Relaxed structures from a DFT study of Mg on Si's site next to a vacancy of O in SiO2 (P3221)

They can include metastable forms and reference structures, such as a clean host or a free molecule. Learned potentials proposed many of the starting structures, and made any amorphous part.

A periodic cell (MgO95Si47, charge -2), relaxed in DD-r2SCAN (41.7% exact exchange):
143
Lattice="-12.2604 4.2471 0 -2.4521 -12.7414 0 7.3562 4.2471 10.7833" pbc="T T T"
Si -6.017 -10.478 0.019
Si -8.467 -6.266 0.048
Si -10.98 -2.057 0.002
O -6.988 -6.007 0.62
O -2.164 -5.986 0.646
O -11.652 -5.768 0.568
O -7.089 2.509 0.638
O -4.617 -10.25 0.71
O -9.547 -1.793 0.664
O -4.638 -1.779 0.671
O -11.989 2.462 0.667
O -7.088 -2.487 1.128
O -2.183 -2.477 1.132
O -9.524 1.768 1.118
O -4.637 1.791 1.118
O -4.573 -6.728 1.168
O -11.992 -2.5 1.155
O -9.364 -6.743 1.273
O -2.127 -10.896 1.382
Si -10.894 -6.414 1.744
Si -6.018 -6.492 1.795
Si -1.176 -6.501 1.791
Si -3.611 -2.251 1.807
Si -8.518 -2.25 1.8
Si -10.949 2.016 1.791
Si -6.069 2.032 1.771
Si -3.573 -10.718 1.864
O -1.713 -7.851 2.445
O -11.484 -7.793 2.37
O -6.575 0.664 2.428
O -6.562 -7.839 2.462
O -9.004 -3.604 2.482
O -4.103 -3.617 2.475
O -11.446 0.645 2.459
O -1.757 0.675 2.498
O -5.954 -5.371 2.941
O -1.058 -5.367 2.923
O -8.407 -1.109 2.918
O 1.414 -1.11 2.921
O -5.972 3.144 2.92
O -3.662 -9.574 3.027
O -10.785 -5.436 3.043
O -3.546 -1.14 2.953
Si -9.918 4.302 3.516
Si -7.497 -8.482 3.59
Si -2.634 -8.502 3.586
Si -9.908 -4.262 3.632
Si -5.043 -4.245 3.613
Si -0.129 -4.246 3.578
Si -7.478 0.013 3.578
Si -2.645 0.006 3.62
O -3.48 -7.318 4.249
O -5.967 -3.113 4.248
O -1.043 -3.107 4.224
O -8.402 1.129 4.243
O -8.411 -7.361 4.267
O -10.845 -3.132 4.27
O -3.597 1.084 4.316
O 1.416 1.112 4.275
O -8.967 3.637 4.637
O -1.689 -9.14 4.719
O 0.775 -4.897 4.726
O -6.532 -0.631 4.693
O -4.132 3.596 4.727
O -4.143 -4.879 4.775
O -8.943 -4.846 4.774
O -1.713 -0.647 4.75
Si -8.507 2.286 5.348
Si -8.494 -6.241 5.407
Si -3.609 -6.243 5.415
Si 1.303 -6.25 5.398
Si -6.064 -1.992 5.397
Si -1.176 -2.007 5.383
Si -3.654 2.239 5.422
Si 1.279 2.244 5.384
O -7.091 2.523 6.041
O -7.058 -6.061 6.074
O -2.186 -5.982 6.093
O -4.631 -1.788 6.069
O -9.543 -1.74 6.063
O 0.243 -1.742 6.062
O -2.213 2.455 6.081
O 2.693 2.505 6.086
O -4.62 -6.819 6.51
O 0.265 -6.735 6.517
O -7.117 -2.452 6.492
O -2.185 -2.543 6.493
O 2.697 -2.421 6.458
O 0.247 1.758 6.514
O -7.095 6.041 6.522
O -4.668 1.802 6.571
Si -6.041 -6.573 7.202
Si -1.152 -6.482 7.205
Si -3.613 -2.325 7.191
Si -8.515 -2.19 7.225
Si 1.291 -2.22 7.174
Si -6.127 1.98 7.212
Si -1.177 1.981 7.204
Si 3.738 2.029 7.198
O 3.223 -7.833 7.829
O -4.075 -3.728 7.775
O 0.784 -3.579 7.841
O -6.644 0.621 7.81
O -4.137 4.797 7.824
O -1.664 -7.849 7.855
O -1.667 0.625 7.887
O 3.253 0.66 7.868
O -1.02 -5.376 8.349
O 3.786 -5.315 8.332
O -3.459 -1.2 8.32
O 1.4 -1.101 8.313
O -1.057 3.12 8.329
O 3.838 3.15 8.333
O -5.908 -5.505 8.353
O -6.038 3.108 8.356
Si -5.099 -4.231 8.946
Si 2.331 -8.471 8.984
Si -0.106 -4.237 9.001
Si -2.585 -0.068 9.019
Si 2.321 0.007 8.996
Si -5.066 4.201 8.986
Si -0.146 4.254 8.988
Si -7.402 -0.075 9.134
O -6.049 -3.11 9.385
O 3.831 -3.081 9.598
O 1.386 1.141 9.63
O -1.062 5.381 9.639
O 1.409 -7.362 9.667
O -1.039 -3.138 9.681
O -3.513 1.069 9.655
O -5.951 5.354 9.65
O -4.141 -4.862 10.102
O 0.834 -4.872 10.124
O -1.617 -0.666 10.143
O -4.135 3.548 10.113
O 0.779 3.612 10.13
O 5.69 3.588 10.107
O 3.216 -0.62 10.16
Mg -6.047 -1.755 10.69
Si 3.759 -2.013 10.759
Si 1.289 2.246 10.781
Si 6.205 2.241 10.777
Si -1.173 6.536 10.754

A periodic cell (MgO95Si47), relaxed in r2SCAN:
143
Lattice="-12.2978 4.2601 0 -2.4596 -12.7802 0 7.3787 4.2601 10.8319" pbc="T T T"
Mg -13.301 -6.404 0.038
Si -6.105 -1.923 0.039
Si -6.109 -10.5 0.062
Si -8.524 -6.294 0.069
O -2.177 -6.153 0.452
O -7.01 -6.038 0.592
O -12.026 2.55 0.629
O -7.116 2.599 0.626
O -4.669 -10.239 0.699
O -11.647 -5.925 0.691
O -9.586 -1.775 0.676
O -4.656 -1.709 0.711
O -12.049 -2.555 1.128
O -2.191 -2.472 1.137
O -9.558 1.813 1.144
O -4.597 -6.759 1.157
O -7.113 -2.485 1.169
O -4.686 1.76 1.188
O -9.337 -6.897 1.323
O -2.207 -10.986 1.37
Si -1.232 -6.577 1.711
Si -6.065 -6.537 1.803
Si -8.571 -2.278 1.826
Si -3.63 -2.268 1.835
Si -11.025 2.019 1.773
Si -6.146 2.061 1.797
Si -3.661 -10.777 1.871
Si -10.859 -6.595 1.862
O -6.579 -7.921 2.446
O -1.779 -7.939 2.366
O -4.147 -3.682 2.421
O -11.54 0.605 2.367
O -1.842 0.618 2.437
O -6.731 0.695 2.428
O -11.47 -7.987 2.512
O -9.075 -3.667 2.463
O -1.192 -5.385 2.81
O -6.008 -5.424 2.974
O -8.485 -1.161 3.001
O 1.314 -1.161 2.975
O -6.047 3.147 2.992
O -3.714 -9.664 3.077
O -3.542 -1.24 3.079
O -10.747 -5.621 3.162
Si -0.204 -4.303 3.49
Si -7.523 -8.515 3.616
Si -2.677 -8.544 3.579
Si -5.069 -4.278 3.612
Si -7.53 -0.025 3.619
Si -10.054 4.252 3.609
Si -9.951 -4.332 3.651
Si -2.616 -0.048 3.66
O -3.535 -7.328 4.198
O -11.033 -3.262 4.199
O -1.081 -3.147 4.196
O -8.424 -7.356 4.28
O -6 -3.127 4.253
O 1.343 1.139 4.277
O -3.562 1.036 4.386
O -8.471 1.055 4.41
O 0.707 -4.987 4.636
O -1.698 -9.122 4.737
O -6.488 -0.603 4.704
O -1.554 -0.63 4.749
O -4.14 -4.872 4.792
O -8.945 -4.793 4.839
O -4.129 3.597 4.759
O -9.282 3.54 4.889
Si 1.238 -6.353 5.302
Si -3.596 -6.264 5.401
Si -8.478 -6.223 5.431
Si -6.021 -1.99 5.402
Si -1.073 -2.037 5.363
Si -3.603 2.241 5.45
Si -8.485 2.284 5.423
Si 1.289 2.291 5.406
O -9.551 -1.865 5.82
O -2.131 -6.021 6.034
O 0.454 -1.903 5.976
O 2.757 2.53 6.036
O -7.053 2.735 5.973
O -7.012 -6.045 6.063
O -4.564 -1.806 6.064
O -2.172 2.482 6.137
O -4.569 -6.853 6.546
O -7.1 -2.375 6.539
O 0.318 -6.764 6.564
O -2.045 -2.484 6.563
O -4.649 1.795 6.615
O 0.312 1.807 6.605
O -7.058 6.078 6.578
O 2.97 -2.624 6.87
Si -8.598 -2.207 7.076
Si -6.01 -6.578 7.212
Si -1.142 -6.513 7.209
Si -3.53 -2.321 7.208
Si 3.778 2.083 7.2
Si -6.095 2.162 7.161
Si 1.295 -2.233 7.292
Si -1.137 2.011 7.287
O -6.891 0.83 7.658
O -3.964 -3.763 7.772
O -4.119 4.827 7.849
O -1.663 -7.878 7.887
O 3.231 -7.762 7.889
O 3.282 0.704 7.889
O 3.513 -5.153 8.044
O 0.854 -3.597 7.984
O -1.599 0.616 7.956
Si 3.881 -3.616 8.095
O -1.052 -5.37 8.347
O 1.396 -1.015 8.313
O 3.826 3.226 8.335
O -5.904 -5.486 8.367
O -3.459 -1.19 8.363
O -6.065 3.185 8.39
O -1.078 3.151 8.433
Si -5.07 -4.2 8.908
Si 2.294 -8.429 9.025
Si 2.307 0.128 9.033
Si -5.067 4.288 9.038
Si -0.177 -4.249 9.083
Si -2.578 -0.047 9.075
Si -0.163 4.326 9.056
O -6.02 -3.003 9.241
O 3.527 -2.977 9.501
O -1.098 5.497 9.646
O 1.335 -7.323 9.692
O -1.122 -3.093 9.665
O -3.548 1.112 9.654
O 1.358 1.26 9.657
O -5.993 5.447 9.658
O -4.209 -4.772 10.192
O 3.19 -0.523 10.222
O -4.17 3.611 10.192
O 5.673 3.684 10.166
O 0.728 -4.852 10.263
O -1.682 -0.642 10.282
O 0.75 3.731 10.257
Si 3.68 -1.958 10.773
Si -3.644 2.22 10.826
Si 6.199 2.312 10.817
Si -1.202 6.629 10.805

A periodic cell (MgO95Si47, charge -1, net moment 1 μB), relaxed in r2SCAN:
143
Lattice="-12.2978 4.2601 0 -2.4596 -12.7802 0 7.3787 4.2601 10.8319" pbc="T T T"
Si -13.468 -6.292 0.005
Si -3.635 -6.26 0.01
Si -8.545 -6.246 0.005
Si -10.988 -2.017 0.008
Si -6.032 -2.003 0.017
Si -8.438 2.223 0.041
Mg -1.053 -1.794 0.114
O -11.537 2.436 0.447
O -4.603 -10.284 0.545
O -2.157 -6.046 0.609
O -9.528 -1.778 0.64
O -6.928 2.488 0.564
O -12.023 -6 0.667
O -7.085 -6.034 0.653
O -4.586 -1.792 0.662
O -2.173 -11.062 1.163
O -9.551 -6.747 1.164
O -4.626 -6.725 1.202
O -11.997 -2.525 1.159
O -7.063 -2.502 1.162
O -4.531 1.765 1.201
O -2.153 -2.693 1.305
O -9.243 1.681 1.335
Si -3.656 -10.806 1.747
Si -10.811 1.939 1.74
Si -11.008 -6.507 1.816
Si -6.098 -6.534 1.833
Si -1.162 -6.519 1.789
Si -8.515 -2.259 1.805
Si -3.581 -2.348 1.834
Si -6.011 1.987 1.797
O -1.69 -7.903 2.43
O -9.042 -3.641 2.448
O -11.438 0.577 2.387
O -6.552 0.608 2.435
O -1.752 0.612 2.407
O -11.507 -7.895 2.456
O -6.609 -7.932 2.455
O -4.286 -3.672 2.468
O -3.588 -9.666 2.902
O -1.091 -5.389 2.932
O -6.089 -5.458 3.036
O -10.931 -5.382 2.974
O -3.594 -1.194 3.009
O 1.458 -1.239 2.974
O -8.444 -1.136 2.964
O -6.012 3.1 2.976
Si -0.145 -4.218 3.523
Si -7.541 -8.538 3.63
Si -2.638 -8.546 3.568
Si -9.983 -4.246 3.614
Si -7.495 0.003 3.6
Si -2.655 -0.031 3.59
Si -9.977 4.214 3.598
Si -5.151 -4.295 3.653
O -3.556 -7.401 4.236
O -1.07 -3.074 4.184
O 1.335 1.074 4.222
O -8.473 -7.396 4.287
O -6.093 -3.177 4.331
O -10.903 -3.088 4.252
O -8.416 1.145 4.264
O -3.575 1.12 4.264
O -1.708 -9.194 4.719
O 0.738 -4.835 4.731
O -9.045 -4.88 4.763
O -4.183 -4.912 4.799
O -6.558 -0.626 4.761
O -1.676 -0.593 4.756
O -4.15 3.621 4.796
O -9.022 3.657 4.784
Si -8.534 -6.252 5.433
Si -3.624 -6.292 5.411
Si 1.303 -6.188 5.377
Si -6.1 -2.013 5.446
Si -1.152 -1.989 5.371
Si -3.626 2.233 5.429
Si 1.29 2.212 5.365
Si -8.517 2.266 5.419
O 0.3 -1.758 6.04
O -9.532 -1.585 5.968
O 2.762 2.452 5.972
O -7.068 -6.016 6.065
O -2.168 -6.04 6.052
O -4.639 -1.818 6.097
O -7.068 2.512 6.086
O -2.164 2.482 6.064
O -2.154 -2.512 6.532
O -4.618 -6.829 6.569
O 0.316 -6.7 6.553
O 2.763 -2.495 6.572
O -7.127 -2.442 6.612
O -4.621 1.743 6.612
O 0.309 1.739 6.559
O -7.077 6.071 6.617
Si -6.059 -6.522 7.221
Si -1.139 -6.499 7.215
Si -3.592 -2.297 7.231
Si -8.62 -2.188 7.163
Si 1.301 -2.249 7.206
Si -1.139 1.995 7.216
Si 3.73 2.045 7.204
Si -6.083 1.988 7.251
O 2.998 -7.812 7.639
O -1.64 -7.888 7.864
O -4.057 -3.675 7.92
O 0.786 -3.623 7.875
O -6.634 0.613 7.887
O -1.656 0.617 7.873
O 3.249 0.649 7.866
O -4.162 4.886 7.868
O 3.698 3.197 8.321
O -5.944 -5.406 8.368
O -1.095 -5.368 8.368
O 3.753 -5.389 8.385
O -3.512 -1.156 8.377
O 1.369 -1.117 8.357
O -6.009 3.103 8.425
O -1.046 3.121 8.369
Si 2.198 -8.409 8.935
Si -0.167 -4.23 9.033
Si -7.58 -0.02 9.041
Si -2.601 0.001 9.027
Si 2.309 0.016 9.017
Si -0.107 4.258 9.029
Si -5.011 -4.303 9.077
Si -5.067 4.262 9.057
O 1.213 -7.244 9.533
O -1.115 -3.072 9.642
O -5.947 -3.141 9.68
O 3.785 -3.141 9.697
O -3.552 1.141 9.656
O 1.367 1.142 9.672
O -1.057 5.384 9.681
O 5.659 3.897 10.025
O -4.076 -4.918 10.24
O 0.733 -4.807 10.245
O -6.638 -0.662 10.183
O -1.677 -0.588 10.216
O 3.238 -0.628 10.17
O -4.117 3.634 10.202
O 0.821 3.638 10.194
Si 1.286 -6.233 10.785

A periodic cell (MgO95Si47, charge -2), relaxed in r2SCAN:
143
Lattice="-12.2978 4.2601 0 -2.4596 -12.7802 0 7.3787 4.2601 10.8319" pbc="T T T"
Si -6.031 -10.501 0.02
Si -8.492 -6.275 0.046
Si -11.006 -2.048 0.001
O -6.99 -6.022 0.603
O -2.146 -5.991 0.631
O -11.678 -5.769 0.561
O -9.546 -1.785 0.644
O -11.996 2.48 0.646
O -7.082 2.529 0.618
O -4.602 -10.273 0.688
O -4.623 -1.77 0.653
O -9.524 1.763 1.147
O -4.563 -6.755 1.196
O -12.002 -2.51 1.182
O -7.08 -2.505 1.157
O -2.161 -2.495 1.161
O -4.624 1.786 1.151
O -9.378 -6.771 1.292
O -2.109 -10.956 1.401
Si -6.034 -6.524 1.804
Si -1.173 -6.528 1.8
Si -10.93 -6.44 1.75
Si -8.537 -2.267 1.809
Si -3.615 -2.27 1.816
Si -10.976 2.012 1.801
Si -6.083 2.029 1.782
Si -3.574 -10.77 1.867
O -1.72 -7.904 2.431
O -11.523 -7.843 2.36
O -11.486 0.619 2.448
O -6.602 0.639 2.418
O -6.583 -7.895 2.453
O -4.122 -3.661 2.458
O -9.038 -3.645 2.467
O -1.773 0.643 2.48
O -6 -5.406 2.977
O -1.084 -5.401 2.963
O -3.58 -1.169 2.995
O -8.455 -1.133 2.957
O 1.398 -1.131 2.959
O -6.015 3.137 2.958
O -3.688 -9.628 3.054
O -10.842 -5.472 3.081
Si -9.96 4.315 3.534
Si -7.532 -8.508 3.609
Si -2.653 -8.531 3.598
Si -9.954 -4.275 3.647
Si -5.071 -4.26 3.625
Si -0.142 -4.257 3.597
Si -7.513 0.012 3.596
Si -2.666 0.004 3.635
O -3.516 -7.326 4.238
O -6.005 -3.105 4.243
O -1.071 -3.096 4.22
O -8.452 1.149 4.242
O -8.456 -7.363 4.265
O -10.904 -3.12 4.261
O -3.632 1.105 4.312
O 1.395 1.132 4.277
O -6.555 -0.605 4.739
O -8.998 3.677 4.684
O -1.697 -9.138 4.762
O -4.158 -4.869 4.813
O 0.771 -4.881 4.774
O -8.979 -4.831 4.816
O -1.722 -0.618 4.796
O -4.149 3.635 4.773
Si -3.614 -6.257 5.433
Si 1.313 -6.258 5.421
Si -8.512 -6.246 5.431
Si -6.076 -1.99 5.421
Si -1.173 -2.001 5.409
Si -8.525 2.303 5.376
Si -3.657 2.254 5.447
Si 1.292 2.264 5.411
O -7.079 2.537 6.045
O -7.05 -6.06 6.076
O -2.164 -5.996 6.09
O -4.618 -1.784 6.075
O -9.542 -1.739 6.062
O 0.275 -1.738 6.063
O -2.189 2.474 6.081
O 2.734 2.528 6.089
O -2.161 -2.558 6.549
O -7.111 -2.477 6.543
O 2.737 -2.438 6.518
O -4.607 -6.851 6.557
O 0.296 -6.768 6.571
O -4.649 1.794 6.628
O 0.28 1.76 6.572
O -7.085 6.05 6.578
Si -6.053 -6.6 7.232
Si -1.149 -6.514 7.234
Si -3.617 -2.342 7.225
Si 1.301 -2.237 7.208
Si -6.136 1.973 7.245
Si -1.173 1.98 7.237
Si 3.758 2.024 7.231
Si -8.535 -2.21 7.257
O 3.225 -7.887 7.842
O -4.09 -3.765 7.795
O -6.668 0.594 7.824
O -4.158 4.788 7.832
O -1.674 -7.903 7.866
O 0.78 -3.62 7.854
O -1.676 0.601 7.897
O 3.256 0.632 7.875
O -5.943 -5.541 8.416
O -1.049 -5.41 8.406
O 3.772 -5.349 8.387
O -3.494 -1.218 8.381
O 1.377 -1.122 8.375
O -6.075 3.1 8.414
O -1.087 3.115 8.391
O 3.828 3.136 8.399
Si 2.325 -8.498 9.026
Si -0.122 -4.251 9.041
Si -5.129 -4.24 8.987
Si 2.317 0.007 9.035
Si -5.092 4.217 9.023
Si -0.158 4.268 9.029
Si -2.603 -0.065 9.059
Si -7.434 -0.078 9.179
O -6.093 -3.104 9.407
O 3.821 -3.079 9.625
O 1.386 -7.368 9.688
O -1.07 -3.13 9.7
O -3.544 1.092 9.678
O 1.372 1.163 9.653
O -5.993 5.39 9.67
O -1.086 5.418 9.66
O 0.827 -4.86 10.192
O -4.16 -4.846 10.172
O -1.619 -0.636 10.206
O 3.224 -0.596 10.223
O -4.147 3.593 10.178
O 5.704 3.631 10.18
O 0.777 3.651 10.198
Mg -6.068 -1.751 10.738
Si 3.776 -2.009 10.808
Si 1.301 2.264 10.83
Si 6.23 2.259 10.827
Si -1.171 6.569 10.804
